Relaxed structures: La2AgGa10

One point defect at a time was put into La2AgGa10: Ga vacancy (site 1 of 4); Ga vacancy (site 3 of 4). The perfect cell has 26 atoms. Its lattice was held, and the atoms relaxed.

A neutral Ga vacancy (site 1 of 4) in La2AgGa10 (C2/m), 26-atom cell, relaxed in r2SCAN:
25
Lattice="4.4993 -4.4993 0 -4.4973 -4.4973 0.001 -2.2482 2.2511 -12.8487" pbc="T T T"
Ga -2.248 -4.497 -11.488
Ga -4.496 -2.247 -11.47
Ga 0.002 -2.248 -11.483
Ga -2.249 0.002 -11.487
Ga 0.004 -4.492 -10.15
Ga -0.003 -0.004 -10.15
La -2.246 -6.722 -9.021
La -2.248 -2.272 -9.021
Ga 0.096 -4.497 -7.682
Ga -0.092 0.001 -7.681
Ga 0.001 -6.746 -6.424
Ga -2.247 -4.498 -6.424
Ga 0.001 -2.248 -6.424
Ga 2.25 -2.344 -5.166
Ga -2.248 -2.155 -5.167
La -4.473 -4.497 -3.826
La -0.023 -4.498 -3.826
Ga 2.245 -2.251 -2.698
Ga -2.244 -2.245 -2.699
Ga 0.002 -6.748 -1.377
Ga -2.248 -4.496 -1.359
Ga 2.25 -4.498 -1.361
Ga 0.001 -2.249 -1.365
Ag -4.492 -4.493 0.001
Ag -0.004 -4.504 0

A neutral Ga vacancy (site 1 of 4) in La2AgGa10 (C2/m), 26-atom cell, relaxed in PBEsol:
25
Lattice="4.4616 -4.4616 0 -4.4579 -4.4579 -0.0006 -2.2316 2.23 -12.7718" pbc="T T T"
Ga -2.23 -4.46 -11.399
Ga -4.459 -2.228 -11.386
Ga 0 -2.231 -11.402
Ga -2.232 0 -11.401
Ga 0.004 -4.454 -10.055
Ga -0.006 -0.007 -10.055
La -2.227 -6.659 -8.953
La -2.23 -2.259 -8.953
Ga 0.176 -4.459 -7.599
Ga -0.172 0 -7.599
Ga 0.002 -6.69 -6.386
Ga -2.228 -4.46 -6.386
Ga 0 -2.23 -6.386
Ga 2.23 -2.406 -5.173
Ga -2.23 -2.058 -5.173
La -4.429 -4.458 -3.82
La -0.028 -4.46 -3.819
Ga -2.223 -2.224 -2.717
Ga 2.224 -2.234 -2.718
Ga 0.002 -6.69 -1.387
Ga -2.228 -4.458 -1.374
Ga 2.232 -4.46 -1.371
Ga 0.001 -2.23 -1.37
Ag -4.45 -4.451 -0.001
Ag -0.006 -4.468 0

A neutral Ga vacancy (site 3 of 4) in La2AgGa10 (C2/m), 26-atom cell, relaxed in r2SCAN:
25
Lattice="4.4993 -4.4993 0 -4.4973 -4.4973 0.001 -2.2482 2.2511 -12.8487" pbc="T T T"
Ga -2.186 -4.491 -11.535
Ga -0.003 -2.31 -11.537
Ga -4.491 -2.186 -11.535
Ga -2.31 -0.003 -11.537
Ga 0 0 -10.247
Ga 0.002 -4.498 -10.13
La -2.248 -2.248 -8.983
La 2.251 -2.249 -9.015
Ga 0.001 0.001 -7.761
Ga 0.002 -4.497 -7.675
Ga -0.071 -6.765 -6.369
Ga -2.266 -4.571 -6.369
Ga 2.27 -4.424 -6.369
Ga 0.075 -2.23 -6.369
Ga -2.248 -2.248 -5.078
Ga -2.247 -6.746 -4.683
La 0.002 -4.498 -3.827
La 0 0 -3.814
Ga -2.248 -2.248 -2.535
Ga -0.28 -6.747 -1.499
Ga -2.248 -4.779 -1.499
Ga 2.25 -4.217 -1.499
Ga 0.283 -2.249 -1.499
Ag -4.497 -4.497 -0.069
Ag 0.001 -4.498 -0.082

A neutral Ga vacancy (site 3 of 4) in La2AgGa10 (C2/m), 26-atom cell, relaxed in PBEsol:
25
Lattice="4.4616 -4.4616 0 -4.4579 -4.4579 -0.0006 -2.2316 2.23 -12.7718" pbc="T T T"
Ga -2.173 -4.45 -11.478
Ga -0.01 -2.286 -11.478
Ga -4.45 -2.173 -11.478
Ga -2.286 -0.01 -11.478
Ga 0 0 -10.175
Ga 0.001 -4.46 -10.059
La 2.23 -2.231 -8.981
La -2.23 -2.23 -8.913
Ga 0 0 -7.703
Ga 0.001 -4.46 -7.617
Ga -0.12 -6.709 -6.299
Ga -2.247 -4.581 -6.299
Ga 2.25 -4.339 -6.298
Ga 0.123 -2.212 -6.298
Ga -2.229 -2.229 -5.076
Ga 2.231 -2.231 -4.42
La 0.002 -4.46 -3.822
La 0 0 -3.808
Ga -2.229 -2.229 -2.55
Ga -0.276 -6.691 -1.543
Ga -2.229 -4.737 -1.543
Ga 2.233 -4.183 -1.543
Ga 0.279 -2.229 -1.543
Ag 0.002 -4.46 -0.121
Ag 0 0 -0.1
